Relaxed surfaces of InSBr (R3m)

Miller indices refer to the conventional cell with roughly a = 3.8 Å, c = 18.1 Å. A slab's termination, or an adsorbate's site, needn't be the most stable one. Unless it was free, the lattice is the bulk crystal's, which may come from another functional.

A (0001) slab (3 Br, 3 In and 3 S atoms), relaxed in r2SCAN+rVV10 with the first 3 atoms held:
9
Lattice="3.8349 0 0 -1.9175 3.3212 0 0 0 29.7448" pbc="T T F"
S 0 2.214 13.355
In 1.917 1.107 14.558
Br 0 0 16.39
S 0 0 7.17
In 0 2.214 8.367
Br 1.917 1.107 10.21
S 1.917 1.107 19.56
In 0 0 20.757
Br 0 2.214 22.601

A (11-20) slab (9 Br, 9 In and 9 S atoms), relaxed in r2SCAN+rVV10 with the first 9 atoms held:
27
Lattice="6.6423 0 0 2.2141 6.1847 0 0 0 29.6797" pbc="T T F"
In 3.321 0.034 12.922
Br 5.535 1.866 12.922
S 3.321 5.015 12.922
In 6.642 0.034 14.84
Br 2.214 1.866 14.84
S 6.642 5.015 14.84
In 3.321 0.034 16.757
Br 5.535 1.866 16.757
S 3.321 5.015 16.757
Br 1.159 1.447 5.79
S 6.383 5.552 6.905
In 6.356 0.229 7.351
S 3.143 4.947 9.014
In 5.481 5.765 9.1
Br 5.666 1.998 9.265
Br 2.318 1.725 10.869
In 6.647 0.053 11.002
S 6.692 4.924 11.084
S 6.692 4.924 18.596
In 6.647 0.053 18.678
Br 2.318 1.725 18.811
Br 5.666 1.998 20.415
In 5.481 5.765 20.58
S 3.143 4.947 20.665
In 6.356 0.229 22.328
S 6.383 5.552 22.775
Br 1.159 1.447 23.889

A (1 0 -1 10) slab (10 Br, 10 In and 10 S atoms), relaxed in r2SCAN+rVV10 with the first 14 atoms held:
30
Lattice="3.8349 0 0 0 12.6809 0 0 0 30.4881" pbc="T T F"
Br 1.917 2.96 12.029
S 0 9.328 11.98
In 0 1.1 13.089
Br 0 5.859 13.649
S 1.917 12.228 13.599
In 1.917 3.999 14.709
S 0 2.446 15.219
Br 1.917 8.759 15.269
In 0 6.899 16.329
S 1.917 5.345 16.839
Br 0 11.658 16.889
In 1.917 9.798 17.948
Br 1.917 1.877 18.508
S 0 8.245 18.459
Br 0 6.973 7.335
S 0 3.437 8.393
In 1.917 4.885 8.617
Br 1.917 9.907 8.835
In 0 7.941 9.828
Br 0 0.113 10.452
S 1.917 6.461 10.554
In 1.917 10.864 11.432
In 0 12.656 19.52
Br 0 4.748 19.872
S 1.917 11.142 20.102
In 1.917 2.85 21.127
S 0 1.355 21.69
Br 1.917 7.785 21.997
In 0 5.867 22.255
S 1.917 4.433 23.131

A (11-26) slab (10 Br, 10 In and 10 S atoms), relaxed in r2SCAN+rVV10 with the first 14 atoms held:
30
Lattice="6.6423 0 0 2.2141 7.2771 0 0 0 30.6061" pbc="T T F"
Br 4.428 4.821 12.029
S 3.321 1.231 12.059
In 5.535 2.254 12.693
S 6.642 0.221 13.688
Br 7.749 3.811 13.658
In 2.214 1.243 14.323
Br 4.428 2.8 15.288
S 5.535 6.487 15.318
In 5.535 0.233 15.952
Br 1.107 1.79 16.918
S 2.214 5.477 16.948
In 4.428 6.499 17.582
Br 4.428 0.779 18.547
S 5.535 4.466 18.577
S 6.401 5.006 7.292
Br 1.172 0.086 7.509
In 1.942 5.476 8.145
S 3.207 3.381 8.764
In 5.522 4.107 9.331
S 6.654 2.201 10.436
Br 7.771 5.863 10.689
In 2.217 3.287 11.091
In 7.744 5.521 19.237
S 2.048 3.43 20.305
Br 3.394 6.934 20.253
In 4.345 4.277 20.735
Br 6.766 6.344 21.738
S 5.269 2.861 22.418
In 7.445 3.854 22.468
Br 2.263 4.021 24.428
